Relaxed structures: Pmmn RuB2(001) on P-3m1 CaZn2As2(10-11)

7 cells of RuB2(001) on 3 of CaZn2As2(10-11), with [310] along [1-10-1]; the film is strained by +4.0% and +0.4% in the plane and −0.7% along its normal. The learned potential PET-MAD placed the film on the substrate, for up to three pairs of terminations. DFT then relaxed up to 6 Å on each side of the interface, with the rest of the substrate held and the rest of the film rigid, and the same atoms of each slab alone.

The interface (42 As, 84 B, 21 Ca, 42 Ru and 42 Zn atoms), relaxed in r2SCAN+rVV10:
231
Lattice="-6.2004 -7.8292 0 6.2004 -7.8292 0 0 0 46.08" pbc="T T F"
Zn -0.004 -13.222 6.801
Zn -2.071 -5.393 6.801
Zn 2.063 -5.393 6.801
As -2.072 -11.954 6.92
As 2.062 -11.954 6.92
As -0.005 -4.125 6.92
Ca -4.143 -9.839 7.242
Ca -0.009 -9.839 7.242
Ca 4.125 -9.839 7.242
As -0.009 -15.559 7.366
As -2.076 -7.73 7.366
As 2.058 -7.73 7.366
Zn -4.141 -6.597 8.27
Zn -0.007 -6.597 8.27
Zn 4.127 -6.597 8.27
Zn -2.067 -11.597 9.421
Zn 2.067 -11.597 9.421
Zn 0 -3.768 9.421
As -4.136 -10.344 10.15
As -0.003 -10.344 10.15
As 4.131 -10.344 10.15
Ca -2.071 -8.187 10.39
Ca 2.063 -8.187 10.39
Ca -0.004 -0.358 10.39
As -4.136 -6.041 10.673
As -0.003 -6.041 10.673
As 4.131 -6.041 10.673
Zn 0 -12.633 11.337
Zn -2.067 -4.803 11.337
Zn 2.067 -4.803 11.337
Zn -4.134 -9.928 12.63
Zn 0 -9.928 12.63
Zn 4.134 -9.928 12.63
As -2.067 -8.695 13.338
As 2.067 -8.695 13.338
As 0 -0.866 13.338
Ca -4.134 -6.547 13.575
Ca 0 -6.547 13.575
Ca 4.134 -6.547 13.575
As 0 -12.228 13.812
As -2.067 -4.399 13.812
As 2.067 -4.399 13.812
Zn -2.067 -10.996 14.52
Zn 2.067 -10.996 14.52
Zn 0 -3.167 14.52
Zn -2.067 -8.291 15.813
Zn 2.067 -8.291 15.813
Zn 0 -0.462 15.813
As -4.134 -7.059 16.521
As 0 -7.059 16.521
As 4.134 -7.059 16.521
Ca 0 -12.74 16.759
Ca -2.067 -4.91 16.759
Ca 2.067 -4.91 16.759
As -2.067 -10.591 16.996
As 2.067 -10.591 16.996
As 0 -2.762 16.996
Zn -4.134 -9.359 17.704
Zn 0 -9.359 17.704
Zn 4.134 -9.359 17.704
Zn -4.134 -6.654 18.997
Zn 0 -6.654 18.997
Zn 4.134 -6.654 18.997
As 0 -13.251 19.705
As -2.067 -5.422 19.705
As 2.067 -5.422 19.705
Ca -2.067 -11.103 19.942
Ca 2.067 -11.103 19.942
Ca 0 -3.274 19.942
As -4.134 -8.955 20.18
As 0 -8.955 20.18
As 4.134 -8.955 20.18
Zn 0 -15.551 20.888
Zn -2.067 -7.722 20.888
Zn 2.067 -7.722 20.888
Zn 0 -12.847 22.18
Zn -2.067 -5.017 22.18
Zn 2.067 -5.017 22.18
As 2.065 -11.69 22.926
As -2.051 -11.587 22.908
As -0.021 -3.793 22.86
Ca -4.133 -9.465 23.032
Ca 0.049 -9.516 23.242
Ca 4.073 -9.508 23.158
As -0.072 -15.122 23.3
As -1.994 -7.338 23.353
As 2.092 -7.315 23.439
Zn -4.115 -6.237 24.013
Zn 0.056 -6.072 24.07
Zn 4.078 -5.974 24.104
Zn 0.009 -3.262 25.291
Zn 2.022 -11.328 25.425
Zn -2.116 -11.256 25.502
As -4.109 -9.814 25.805
Ca -0.084 -0.152 26.009
As 4.042 -10.045 26.165
As 0.054 -10.142 26.271
Ca -1.87 -7.947 26.284
As -4.092 -5.908 26.443
As 0.145 -5.391 26.578
As 3.917 -5.58 26.738
Ca 1.9 -7.857 26.758
Zn -2.395 -4.349 27.555
Zn 0.069 -13.504 27.682
Zn 1.227 -2.76 27.876
Ru 1.929 -5.128 28.647
Ru -1.656 -11.804 28.698
Ru 0.953 -10.684 28.671
Ru 3.729 -9.571 28.697
Ru -3.437 -7.28 28.744
Ru -0.726 -6.177 28.714
Ru 0.154 -0.554 28.843
B 1.812 -8.732 29.414
B -1.54 -8.147 29.421
B 1.156 -7.097 29.422
B 0.059 -4.223 29.44
B -0.553 -2.573 29.432
B 0.868 -14.287 29.549
B 0.23 -12.553 29.546
B 2.887 -11.467 29.486
B -3.504 -10.947 29.479
B -0.91 -9.831 29.451
B -4.162 -9.246 29.518
B 4.425 -7.585 29.467
B 3.742 -5.968 29.497
B -2.611 -5.357 29.51
B -1.334 -12.663 30.601
B 1.376 -11.523 30.606
B -1.983 -10.885 30.596
B 4.047 -10.43 30.588
B 0.676 -9.785 30.56
B 3.342 -8.679 30.589
B -3.046 -8.194 30.614
B -0.397 -7.102 30.589
B -3.755 -6.4 30.605
B 2.242 -5.992 30.584
B -1.076 -5.31 30.604
B 1.575 -4.227 30.588
B 0.485 -1.513 30.647
B -0.248 -15.336 30.654
Ru -1.191 -8.987 31.446
Ru 1.467 -7.903 31.439
Ru 0.57 -13.411 31.479
Ru -3.831 -10.127 31.471
Ru 4.108 -6.75 31.485
Ru -2.958 -4.498 31.451
Ru -0.285 -3.422 31.462
Ru -1.641 -11.789 32.659
Ru 1.019 -10.668 32.659
Ru 3.677 -9.549 32.661
Ru -3.413 -7.311 32.658
Ru -0.746 -6.195 32.66
Ru 1.907 -5.075 32.654
Ru 0.132 -0.608 32.664
B 0.921 -14.338 33.497
B 0.235 -12.59 33.496
B 2.892 -11.471 33.496
B -3.508 -10.983 33.497
B -0.851 -9.864 33.497
B -4.194 -9.235 33.496
B 1.806 -8.746 33.497
B -1.537 -8.116 33.496
B 4.464 -7.627 33.497
B 1.12 -6.998 33.496
B 3.778 -5.879 33.496
B -2.622 -5.391 33.497
B 0.035 -4.272 33.497
B -0.651 -2.524 33.496
B -0.209 -15.388 34.607
B -1.293 -12.66 34.607
B 1.364 -11.542 34.607
B -1.98 -10.914 34.607
B 4.021 -10.423 34.607
B 0.677 -9.795 34.607
B 3.334 -8.677 34.607
B -3.065 -8.187 34.607
B -0.408 -7.068 34.607
B -3.752 -6.44 34.607
B 2.25 -5.95 34.607
B -1.095 -5.322 34.607
B 1.563 -4.203 34.607
B 0.478 -1.476 34.607
Ru 0.578 -13.464 35.448
Ru -3.851 -10.109 35.448
Ru -1.194 -8.99 35.448
Ru 1.464 -7.872 35.448
Ru 4.121 -6.753 35.448
Ru -2.965 -4.516 35.448
Ru -0.308 -3.398 35.448
Ru -1.64 -11.789 36.632
Ru 1.017 -10.671 36.632
Ru 3.674 -9.552 36.632
Ru -3.412 -7.315 36.632
Ru -0.754 -6.197 36.632
Ru 1.903 -5.078 36.632
Ru 0.131 -0.605 36.632
B 0.926 -14.373 37.498
B 0.227 -12.56 37.498
B 2.884 -11.441 37.498
B -3.503 -11.017 37.498
B -0.846 -9.899 37.498
B -4.202 -9.204 37.498
B 1.811 -8.78 37.498
B -1.545 -8.086 37.498
B 4.469 -7.662 37.498
B 1.112 -6.968 37.498
B 3.77 -5.849 37.498
B -2.617 -5.425 37.498
B 0.04 -4.306 37.498
B -0.659 -2.494 37.498
B -1.324 -12.604 38.655
B 1.333 -11.485 38.655
B -1.954 -10.976 38.654
B 3.99 -10.367 38.655
B 0.703 -9.858 38.654
B 3.36 -8.739 38.654
B -3.096 -8.13 38.655
B 6.018 -7.621 38.654
B -0.438 -7.011 38.655
B -3.726 -6.502 38.654
B 2.219 -5.893 38.655
B -1.068 -5.384 38.654
B 1.589 -4.265 38.654
B 0.447 -1.419 38.655
Ru 0.576 -13.468 39.294
Ru -3.852 -10.113 39.294
Ru -1.195 -8.994 39.294
Ru 1.462 -7.876 39.294
Ru 4.119 -6.757 39.294
Ru -2.967 -4.52 39.294
Ru -0.309 -3.402 39.294

The strained slab of Pmmn RuB2(001) alone (84 B and 42 Ru atoms), relaxed in r2SCAN+rVV10:
126
Lattice="-6.2004 -7.8292 0 6.2004 -7.8292 0 0 0 24" pbc="T T F"
Ru -1.638 -11.791 6.747
Ru 1.019 -10.673 6.747
Ru 3.676 -9.554 6.747
Ru -3.41 -7.317 6.747
Ru -0.753 -6.199 6.747
Ru 1.905 -5.08 6.747
Ru 0.133 -0.607 6.747
B 0.899 -14.297 7.397
B 0.252 -12.642 7.397
B 2.91 -11.523 7.397
B -3.53 -10.942 7.397
B -0.873 -9.823 7.397
B -4.177 -9.286 7.397
B 1.784 -8.705 7.397
B -1.519 -8.168 7.397
B 4.442 -7.586 7.397
B 1.138 -7.049 7.397
B 3.795 -5.931 7.397
B -2.644 -5.349 7.397
B 0.013 -4.231 7.397
B -0.634 -2.576 7.397
B -0.219 -15.36 8.556
B -1.288 -12.696 8.556
B 1.37 -11.577 8.556
B -1.991 -10.886 8.556
B 4.027 -10.459 8.556
B 0.667 -9.768 8.556
B 3.324 -8.649 8.556
B -3.059 -8.222 8.556
B -0.402 -7.104 8.556
B -3.762 -6.413 8.556
B 2.256 -5.985 8.556
B -1.105 -5.294 8.556
B 1.552 -4.176 8.556
B 0.484 -1.511 8.556
Ru 0.576 -13.468 9.408
Ru -3.852 -10.113 9.408
Ru -1.195 -8.995 9.408
Ru 1.462 -7.876 9.408
Ru 4.119 -6.758 9.408
Ru -2.967 -4.521 9.408
Ru -0.31 -3.402 9.408
Ru -1.641 -11.792 10.602
Ru 1.016 -10.674 10.602
Ru 3.673 -9.555 10.602
Ru -3.413 -7.318 10.602
Ru -0.756 -6.2 10.602
Ru 1.902 -5.081 10.602
Ru 0.13 -0.608 10.602
B 0.917 -14.343 11.446
B 0.231 -12.595 11.445
B 2.888 -11.476 11.445
B -3.512 -10.988 11.446
B -0.855 -9.869 11.446
B -4.198 -9.24 11.445
B 1.803 -8.751 11.446
B -1.541 -8.121 11.445
B 4.46 -7.632 11.446
B 1.117 -7.003 11.445
B 3.774 -5.884 11.445
B -2.626 -5.396 11.446
B 0.031 -4.277 11.446
B -0.655 -2.529 11.445
B -1.297 -12.665 12.556
B 1.36 -11.547 12.556
B -1.984 -10.919 12.556
B 4.018 -10.428 12.556
B 0.673 -9.8 12.556
B 3.331 -8.682 12.556
B -3.069 -8.192 12.556
B 5.988 -7.564 12.556
B -0.411 -7.073 12.556
B -3.756 -6.445 12.556
B 2.246 -5.955 12.556
B -1.098 -5.327 12.556
B 1.559 -4.208 12.556
B 0.474 -1.481 12.556
Ru 0.574 -13.469 13.396
Ru -3.855 -10.114 13.396
Ru -1.197 -8.995 13.396
Ru 1.46 -7.877 13.396
Ru 4.117 -6.758 13.396
Ru -2.969 -4.522 13.396
Ru -0.312 -3.403 13.396
Ru -1.644 -11.794 14.58
Ru 1.013 -10.676 14.58
Ru 3.671 -9.557 14.58
Ru -3.415 -7.321 14.58
Ru -0.758 -6.202 14.58
Ru 1.899 -5.084 14.58
Ru 0.128 -0.61 14.58
B 0.922 -14.378 15.446
B 0.223 -12.565 15.446
B 2.88 -11.446 15.446
B -3.507 -11.022 15.446
B -0.85 -9.904 15.446
B -4.206 -9.21 15.446
B 1.808 -8.785 15.446
B -1.549 -8.091 15.446
B 4.465 -7.667 15.446
B 1.109 -6.973 15.446
B 3.766 -5.854 15.446
B -2.621 -5.43 15.446
B 0.036 -4.312 15.446
B -0.663 -2.499 15.446
B -1.328 -12.609 16.603
B 1.329 -11.49 16.603
B -1.958 -10.981 16.602
B 3.987 -10.372 16.603
B 0.699 -9.863 16.602
B 3.357 -8.744 16.602
B -3.099 -8.135 16.603
B 6.014 -7.626 16.602
B -0.442 -7.017 16.603
B -3.729 -6.507 16.602
B 2.215 -5.898 16.603
B -1.072 -5.389 16.602
B 1.585 -4.27 16.602
B 0.444 -1.424 16.603
Ru 0.573 -13.473 17.242
Ru -3.856 -10.118 17.242
Ru -1.199 -8.999 17.242
Ru 1.459 -7.881 17.242
Ru 4.116 -6.762 17.242
Ru -2.97 -4.525 17.242
Ru -0.313 -3.407 17.242
